Relaxed surfaces of MgHf14ScN8C8 (Pm)

Miller indices refer to the conventional cell with roughly a = 6.5 Å, b = 9.2 Å, c = 6.5 Å, beta = 90.1°. A slab's termination, or an adsorbate's site, needn't be the most stable one. Unless it was free, the lattice is the bulk crystal's, which may come from another functional.

A (010) slab with C added as an adsorbate (C9Hf14MgN8Sc), relaxed in r2SCAN with the first 16 atoms held:
33
Lattice="0.009 6.4705 0 -6.4751 0 0 0 0 21.9139" pbc="T T F"
C -3.23 0.006 6.213
N -0.005 0.007 6.311
C -3.226 3.229 6.258
N -0.001 3.227 6.286
Hf -4.843 1.617 6.379
Hf -1.638 1.614 6.398
Hf -4.831 4.855 6.377
Hf -1.621 4.852 6.378
C -4.877 1.619 8.583
N -1.591 1.619 8.583
Hf -6.464 3.242 8.583
Hf -3.238 3.239 8.583
C -4.872 4.851 8.583
C -1.593 4.851 8.583
Hf -6.459 6.462 8.583
Hf -3.231 6.468 8.583
Hf -4.834 4.854 10.847
Hf -4.836 1.617 10.886
Hf -1.625 1.606 10.859
C -3.233 3.233 10.908
N -6.465 3.254 10.941
Hf -1.637 4.858 10.884
N -6.464 6.465 10.856
C -3.244 6.465 10.924
C -1.563 1.565 13.029
N -4.872 1.646 13.117
Hf -6.468 3.294 13.1
N -1.613 4.849 13.117
Mg -6.407 6.411 13.107
Hf -3.287 6.46 13.109
Sc -3.296 3.288 13.159
N -4.861 4.851 13.156
C -1.7 1.758 14.313

A (010) slab with C added as an adsorbate (C9Hf14MgN8Sc), relaxed in r2SCAN with the first 16 atoms held:
33
Lattice="0.009 6.4705 0 -6.4751 0 0 0 0 21.9139" pbc="T T F"
Hf -3.231 0.023 6.34
N -4.842 1.636 6.31
C -1.622 1.638 6.255
Sc -3.244 3.244 6.271
N -4.858 4.845 6.292
N -1.607 4.821 6.31
Mg 0.009 6.469 6.291
Hf -0.024 3.224 6.361
C -3.238 0 8.513
Hf -4.839 1.611 8.53
Hf -1.635 1.61 8.497
C -3.237 3.237 8.535
N 0.002 3.234 8.508
Hf -4.836 4.862 8.524
Hf -1.63 4.858 8.529
N -6.465 6.467 8.556
Hf -6.465 3.245 10.836
Hf -3.242 3.241 10.824
Hf -6.458 6.461 10.821
Hf -3.237 6.466 10.827
C -4.886 1.605 10.86
N -1.589 1.602 10.879
C -4.877 4.865 10.859
C -1.589 4.869 10.86
C -3.234 3.235 12.913
N -0.009 0.006 13.125
Hf -4.86 1.602 13.098
Hf -1.645 1.614 13.102
N -0.006 3.227 13.107
Hf -4.834 4.858 13.108
Hf -1.613 4.87 13.097
C -3.235 0.005 13.185
C -3.228 3.219 14.27
